Relaxed surfaces of Ag2In2GeSe6 (Cc)

Miller indices refer to the conventional cell with roughly a = 12.8 Å, b = 7.6 Å, c = 12.8 Å, beta = 109.5°. A slab's termination, or an adsorbate's site, needn't be the most stable one. Unless it was free, the lattice is the bulk crystal's, which may come from another functional.

A (110) slab (8 Ag, 4 Ge, 8 In and 24 Se atoms), relaxed in r2SCAN with the first 17 atoms held:
44
Lattice="7.4747 0 0 3.6777 12.2871 0 0 0 27.1069" pbc="T T F"
In 8.884 8.08 11.545
Se 2.65 5.76 11.615
Se 0.724 1.711 12.163
Se 4.432 2.099 12.161
Se 6.393 8.206 12.365
Se 10.208 10.166 12.443
Ag 1.697 3.977 13.45
Ag 8.608 12.075 13.471
Se 6.53 4.627 13.636
Ge 6.522 6.868 14.294
Ag 4.248 9.907 14.639
Se 6.564 11.282 15.083
Se 6.582 1.261 15.231
Se 8.515 7.377 15.388
Se 4.535 7.264 15.457
Se 2.894 3.424 15.784
In 5.523 3.606 15.825
Se 2.919 5.669 7.289
Ge 2.85 7.695 8.235
Se 6.584 0.298 8.63
Se 4.703 8.908 8.595
Se 2.673 2.337 8.741
Se 8.24 8.378 8.945
Ag 8.362 11.004 9.182
Se 6.533 4.585 9.273
In 1.648 4.631 9.432
In 3.947 10.899 10.214
In 6.333 2.242 10.361
Ge 2.629 1.368 10.847
Se 6.446 11.302 10.875
Ag 5.347 5.972 11.168
In 2.636 1.02 16.746
In 7.753 9.529 16.67
Se 10.245 10.284 17.086
Ag 1.678 5.518 17.312
Ge 6.376 0.334 17.37
Se 6.728 4.56 17.882
In 5.228 6.737 18.005
Se 0.815 0.893 18.666
Se 4.479 0.916 18.674
Ag 5.164 10.715 18.772
Ag 4.214 3.516 18.902
Se 6.686 8.741 18.897
Se 3.245 5.871 19.337

A (010) slab (12 Ag, 6 Ge, 12 In and 36 Se atoms), relaxed in r2SCAN with the first 32 atoms held:
66
Lattice="12.8256 0 0 -4.2867 12.1456 0 0 0 25.9558" pbc="T T F"
Se 6.278 4.79 10.933
Ge 2.037 3.333 10.954
Se 1.847 5.66 11.036
Se 10.523 6.233 11.008
Se 4.162 8.506 10.995
Se 6.116 11.733 11.126
Se 6.254 0.16 11.153
Se -0.108 2.433 11.167
Ge 6.306 9.406 11.208
Se -2.278 10.863 11.228
Ag 7.623 2.469 11.384
In 3.876 0.252 12.27
Ag 4.296 6.102 12.277
In 2.895 10.235 12.495
Se 3.282 2.741 12.858
Se 0.952 8.49 12.885
Se 9.695 2.741 13.098
Se 7.365 8.49 13.071
In -3.518 10.235 13.46
In 10.289 0.252 13.686
Ag -2.117 6.102 13.679
Ag 1.211 2.469 14.572
Ge -0.106 9.406 14.748
Se 4.135 10.863 14.728
Se 12.666 0.16 14.803
Se 6.305 2.433 14.789
Se -0.297 11.733 14.83
Se 8.26 5.66 14.92
Se 4.11 6.233 14.948
Ge 8.45 3.333 15.002
Se -0.135 4.79 15.022
Se -2.251 8.506 14.961
Se 6.212 2.73 6.992
Se 3.792 6.177 7.221
Se 8.471 5.83 7.352
Se -0.099 4.833 7.455
Ge 8.162 3.648 7.779
Ag 5.411 7.741 8.261
In 1.44 6.625 8.497
In 4.762 4.385 8.755
Se 0.996 9.055 8.849
Ag 5.714 1.047 8.853
Se 3.14 2.376 9.078
Se 9.507 2.426 9.117
Se 7.495 8.842 9.209
In -1.287 4.221 9.572
In 8.151 6.403 9.978
Ag -0.917 8.329 10.31
Ag 0.027 0.007 10.476
Ag 6.44 0.007 15.48
Ag 5.496 8.329 15.645
In 1.738 6.403 15.978
In 5.126 4.221 16.384
Se 1.082 8.842 16.747
Se 3.094 2.426 16.839
Se 9.553 2.376 16.878
Ag 12.127 1.047 17.102
Se 7.409 9.055 17.107
In 11.175 4.385 17.201
In 7.853 6.625 17.459
Ag -1.002 7.741 17.695
Ge 1.749 3.648 18.177
Se 6.314 4.833 18.5
Se 2.059 5.83 18.603
Se 10.205 6.177 18.735
Se -0.201 2.73 18.963

A (110) slab (8 Ag, 4 Ge, 8 In and 24 Se atoms), relaxed in r2SCAN with the first 20 atoms held:
44
Lattice="7.4747 0 0 3.6777 12.2871 0 0 0 28.3781" pbc="T T F"
In 3.999 10.756 11.479
In 6.326 2.152 11.615
Se 6.53 11.321 11.835
Ag 5.15 6.416 12.038
Ge 2.627 1.34 12.131
In 8.884 8.08 12.816
Se 2.65 5.76 12.886
Se 0.724 1.711 13.434
Se 4.432 2.099 13.433
Se 6.393 8.206 13.636
Se 10.208 10.166 13.714
Ag 1.697 3.977 14.721
Ag 8.608 12.075 14.742
Se 6.53 4.627 14.907
Ge 6.522 6.868 15.565
Ag 4.248 9.907 15.91
Se 6.564 11.282 16.354
Se 6.582 1.261 16.502
Se 4.535 7.264 16.728
Se 8.515 7.377 16.66
Se 9.165 9.783 7.468
Se 2.547 5.901 8.258
Ge 9.765 8.229 8.99
Ag 4.777 5.368 9.286
Ag 8.043 10.861 9.639
Se 6.527 0.181 10.007
Se 2.707 2.454 10.07
Se 4.333 8.499 10.207
In 1.77 4.852 10.547
Se 7.89 8.059 10.453
Se 6.626 4.586 10.8
Se 2.871 3.352 17.018
In 5.474 3.565 17.029
Ag 8.549 4.982 17.928
In 7.944 9.696 17.867
In 2.734 0.976 18.087
Se 10.432 10.257 18.336
Ge 6.443 0.314 18.636
In 6.016 6.872 18.815
Se 6.408 4.427 19.352
Se 4.57 0.757 19.937
Se 0.868 0.875 19.972
Ag 5.263 10.704 20.03
Se 6.924 8.824 20.17

A (11-1) slab (8 Ag, 4 Ge, 8 In and 24 Se atoms), relaxed in r2SCAN with the first 19 atoms held:
44
Lattice="7.4747 0 0 0.0556 12.8603 0 0 0 24.6765" pbc="T T F"
Ge 2.627 6.016 10.313
Ge 6.522 12.521 10.518
Se 4.432 7.325 11.059
Se 6.53 10.251 11.071
Se 0.985 0.649 11.211
In 0.322 3.204 11.184
Se 2.852 3.871 11.21
Ag 1.697 9.595 11.235
Se 4.479 0.586 11.327
Se 0.724 6.989 11.254
Ag 4.93 5.979 13.349
Se 6.53 3.812 13.415
Se 2.894 10.285 13.532
In 5.523 10.463 13.477
In 5.207 1.557 13.681
Ag 1.528 12.587 13.84
Se 6.582 8.136 14.136
Se 2.715 2.076 14.328
Se 6.502 12.443 14.903
Se 2.886 1.638 7.153
Se 6.535 7.956 7.434
Ag 1.476 3.632 7.907
Se 2.674 6.139 7.939
Se 6.531 12.579 8.139
In 1.373 8.398 8.403
Ag 5.439 10.09 8.419
In 1.651 12.825 8.502
Se 2.83 10.456 8.899
Se 6.514 3.822 8.961
Ag 4.126 2.446 9.294
In 6.244 6.347 9.495
Se 2.728 6.172 14.774
Ag 0.52 4.557 15.648
In 2.607 8.629 15.637
Ge 6.429 8.216 16.501
Ag 4.558 11.695 16.529
Se 5.414 2.601 16.649
Ge 3.132 1.886 16.736
In 4.171 4.948 16.65
Se 0.773 9.453 17.249
Se 6.437 6.02 17.35
Se 4.498 9.223 17.372
Se 2.498 12.759 17.551
Se 2.073 3.784 17.736

A (111) slab (8 Ag, 4 Ge, 8 In and 24 Se atoms), relaxed in r2SCAN with the first 19 atoms held:
44
Lattice="7.4747 0 0 -0.175 14.9017 0 0 0 26.5202" pbc="T T F"
Se 6.407 9.961 10.931
Se 6.355 13.685 10.945
Se 6.53 6.147 11.066
Se 6.393 2.56 11.345
In 2.529 9.055 12.214
Se 2.733 4.295 12.262
Ge 6.305 8.099 12.329
Se 2.719 11.673 12.363
Ge 6.522 0.521 12.507
In 5.348 11.819 12.479
Se 4.535 0.375 13.727
Se 1.04 0.507 13.714
Se 4.402 7.872 13.664
Se 0.635 8.222 13.831
Ag 1.133 5.572 14.013
Ag 4.248 3.112 14.131
Ag 1.353 12.718 14.437
Se 6.327 11.76 14.919
Se 6.564 4.161 15.125
Ge 2.358 5.227 7.178
Se 0.605 4.049 8.299
Se 4.443 4.549 8.257
Ag 0.965 6.373 9.302
Se 2.516 0.627 9.504
Ag 4.465 2.266 9.623
Se 2.798 8.055 9.842
In 1.43 2.702 10.457
In 3.982 5.784 10.481
Ag 1.603 13.657 11.07
Ag 5.087 9.498 15.657
In 0.267 1.905 15.809
In 4.905 13.748 15.807
Se 2.83 6.372 16.2
Se 2.732 2.589 16.463
In 1.274 8.468 16.604
Se 2.609 12.671 16.777
Se 3.08 10.344 17.175
In 6.388 5.419 17.443
Se 6.552 0.251 17.476
Se 6.42 8.052 17.524
Ge 2.524 4.6 17.749
Ag 5.079 2.184 18.103
Se 4.505 4.489 19.068
Se 0.711 4.635 19.165
